Relaxed structures: CaHOAt

In CaHOAt, a fraction x of the Ca atoms was replaced by Ba. Every composition used one cell of 8 atoms with 2 of these sites, and the atoms and the lattice relaxed.

CaHOAt (C2/m), relaxed in r2SCAN (our DFT code):
{"group": "C2/m", "cell": {"a": 12.447, "b": 4.196, "c": 7.257, "beta": 109.1}, "sites": [["At", "4i", 0.0974, 0, 0.8068], ["Ca", "4i", 0.2125, 0, 0.2913], ["H", "4i", 0.0872, 0.5, 0.3686], ["O", "4i", 0.1678, 0.5, 0.3877]]}

CaHOAt (C2/m), relaxed in AM05 (VASP):
{"group": "C2/m", "cell": {"a": 12.486, "b": 4.154, "c": 7.282, "beta": 109.72}, "sites": [["At", "4i", 0.0968, 0, 0.8094], ["Ca", "4i", 0.2171, 0, 0.2918], ["H", "4i", 0.0853, 0.5, 0.3572], ["O", "4i", 0.1679, 0.5, 0.3841]]}

CaHOAt (C2/m), relaxed in BEEF-vdW (VASP):
{"group": "C2/m", "cell": {"a": 13.144, "b": 4.211, "c": 7.348, "beta": 109.5}, "sites": [["At", "4i", 0.0969, 0, 0.8109], ["Ca", "4i", 0.2238, 0, 0.2899], ["H", "4i", 0.0937, 0.5, 0.3514], ["O", "4i", 0.1713, 0.5, 0.3797]]}

CaHOAt (C2/m), relaxed in r2SCAN+D3(BJ) (our DFT code):
{"group": "C2/m", "cell": {"a": 12.258, "b": 4.182, "c": 7.187, "beta": 108.8}, "sites": [["At", "4i", 0.0975, 0, 0.8057], ["Ca", "4i", 0.2094, 0, 0.2904], ["H", "4i", 0.0848, 0.5, 0.3742], ["O", "4i", 0.1661, 0.5, 0.3893]]}

CaHOAt (C2/m), relaxed in HSE03 (our DFT code):
{"group": "C2/m", "cell": {"a": 12.803, "b": 4.162, "c": 7.29, "beta": 109.6}, "sites": [["At", "4i", 0.0971, 0, 0.8103], ["Ca", "4i", 0.221, 0, 0.291], ["H", "4i", 0.0915, 0.5, 0.3548], ["O", "4i", 0.1705, 0.5, 0.3818]]}

BaCaH2O2At2 (Cm), relaxed in PBEsol (our DFT code):
{"group": "Cm", "cell": {"a": 12.517, "b": 4.357, "c": 7.676, "beta": 110.09}, "sites": [["At", "2a", 0.0918, 0, 0.7678], ["At", "2a", 0.401, 0.5, 0.1609], ["Ba", "2a", 0.2039, 0, 0.2692], ["Ca", "2a", 0.2946, 0.5, 0.7032], ["H", "2a", 0.0876, 0.5, 0.4082], ["H", "2a", 0.4185, 0, 0.6525], ["O", "2a", 0.1665, 0.5, 0.4125], ["O", "2a", 0.3361, 0, 0.6257]]}

BaCaH2O2At2 (Cm), relaxed in r2SCAN (our DFT code):
{"group": "Cm", "cell": {"a": 12.704, "b": 4.431, "c": 7.734, "beta": 109.37}, "sites": [["At", "2a", 0.0919, 0, 0.7664], ["At", "2a", 0.3984, 0.5, 0.1591], ["Ba", "2a", 0.2012, 0, 0.2689], ["Ca", "2a", 0.2968, 0.5, 0.7018], ["H", "2a", 0.093, 0.5, 0.4187], ["H", "2a", 0.4149, 0, 0.6457], ["O", "2a", 0.1683, 0.5, 0.4155], ["O", "2a", 0.3354, 0, 0.624]]}

BaCaH2O2At2 (Cm), relaxed in AM05 (VASP):
{"group": "Cm", "cell": {"a": 12.648, "b": 4.385, "c": 7.8, "beta": 110.36}, "sites": [["At", "2a", 0.0924, 0, 0.7728], ["At", "2a", 0.4014, 0.5, 0.1577], ["Ba", "2a", 0.207, 0, 0.2718], ["Ca", "2a", 0.2916, 0.5, 0.7023], ["H", "2a", 0.0886, 0.5, 0.4014], ["H", "2a", 0.4167, 0, 0.6566], ["O", "2a", 0.1679, 0.5, 0.4106], ["O", "2a", 0.3345, 0, 0.6269]]}

BaCaH2O2At2 (Cm), relaxed in BEEF-vdW (VASP):
{"group": "Cm", "cell": {"a": 12.995, "b": 4.482, "c": 7.907, "beta": 109.85}, "sites": [["At", "2a", 0.0926, 0, 0.7739], ["At", "2a", 0.4009, 0.5, 0.157], ["Ba", "2a", 0.2067, 0, 0.2701], ["Ca", "2a", 0.2911, 0.5, 0.7021], ["H", "2a", 0.0937, 0.5, 0.4058], ["H", "2a", 0.4121, 0, 0.6531], ["O", "2a", 0.1692, 0.5, 0.411], ["O", "2a", 0.3336, 0, 0.6269]]}

BaCaH2O2At2 (Cm), relaxed in r2SCAN+D3(BJ) (our DFT code):
{"group": "Cm", "cell": {"a": 12.604, "b": 4.407, "c": 7.655, "beta": 109.22}, "sites": [["At", "2a", 0.0918, 0, 0.7649], ["At", "2a", 0.3985, 0.5, 0.1607], ["Ba", "2a", 0.1999, 0, 0.2672], ["Ca", "2a", 0.298, 0.5, 0.7026], ["H", "2a", 0.0915, 0.5, 0.4213], ["H", "2a", 0.4166, 0, 0.644], ["O", "2a", 0.1669, 0.5, 0.4159], ["O", "2a", 0.3367, 0, 0.6234]]}

BaCaH2O2At2 (Cm), relaxed in HSE03 (our DFT code):
{"group": "Cm", "cell": {"a": 12.781, "b": 4.418, "c": 7.836, "beta": 110.09}, "sites": [["At", "2a", 0.0924, 0, 0.7729], ["At", "2a", 0.4008, 0.5, 0.1564], ["Ba", "2a", 0.2066, 0, 0.271], ["Ca", "2a", 0.2917, 0.5, 0.7019], ["H", "2a", 0.0928, 0.5, 0.4053], ["H", "2a", 0.4129, 0, 0.6542], ["O", "2a", 0.1694, 0.5, 0.4113], ["O", "2a", 0.3334, 0, 0.6271]]}

BaHOAt (C2/m), relaxed in PBEsol (our DFT code):
{"group": "C2/m", "cell": {"a": 12.774, "b": 4.61, "c": 7.963, "beta": 109.03}, "sites": [["At", "4i", 0.0982, 0, 0.7946], ["Ba", "4i", 0.1982, 0, 0.2782], ["H", "4i", 0.083, 0.5, 0.3907], ["O", "4i", 0.1614, 0.5, 0.4011]]}

BaHOAt (C2/m), relaxed in r2SCAN (our DFT code):
{"group": "C2/m", "cell": {"a": 12.986, "b": 4.702, "c": 7.986, "beta": 107.53}, "sites": [["At", "4i", 0.1012, 0, 0.7946], ["Ba", "4i", 0.1943, 0, 0.2801], ["H", "4i", 0.0881, 0.5, 0.4078], ["O", "4i", 0.1621, 0.5, 0.4059]]}

BaHOAt (C2/m), relaxed in AM05 (VASP):
{"group": "C2/m", "cell": {"a": 12.87, "b": 4.643, "c": 8.191, "beta": 109.72}, "sites": [["At", "4i", 0.0967, 0, 0.803], ["Ba", "4i", 0.2036, 0, 0.2812], ["H", "4i", 0.0848, 0.5, 0.3791], ["O", "4i", 0.1642, 0.5, 0.3978]]}

BaHOAt (C2/m), relaxed in BEEF-vdW (VASP):
{"group": "C2/m", "cell": {"a": 13.206, "b": 4.754, "c": 8.247, "beta": 108.31}, "sites": [["At", "4i", 0.099, 0, 0.8037], ["Ba", "4i", 0.2006, 0, 0.281], ["H", "4i", 0.089, 0.5, 0.3933], ["O", "4i", 0.1638, 0.5, 0.4012]]}

BaHOAt (C2/m), relaxed in r2SCAN+D3(BJ) (our DFT code):
{"group": "C2/m", "cell": {"a": 12.899, "b": 4.676, "c": 7.885, "beta": 107.32}, "sites": [["At", "4i", 0.1014, 0, 0.7922], ["Ba", "4i", 0.1928, 0, 0.2789], ["H", "4i", 0.0865, 0.5, 0.411], ["O", "4i", 0.1605, 0.5, 0.4066]]}

BaHOAt (C2/m), relaxed in HSE03 (our DFT code):
{"group": "C2/m", "cell": {"a": 12.983, "b": 4.685, "c": 8.203, "beta": 108.94}, "sites": [["At", "4i", 0.0984, 0, 0.8036], ["Ba", "4i", 0.2017, 0, 0.2814], ["H", "4i", 0.0883, 0.5, 0.3879], ["O", "4i", 0.1646, 0.5, 0.4001]]}
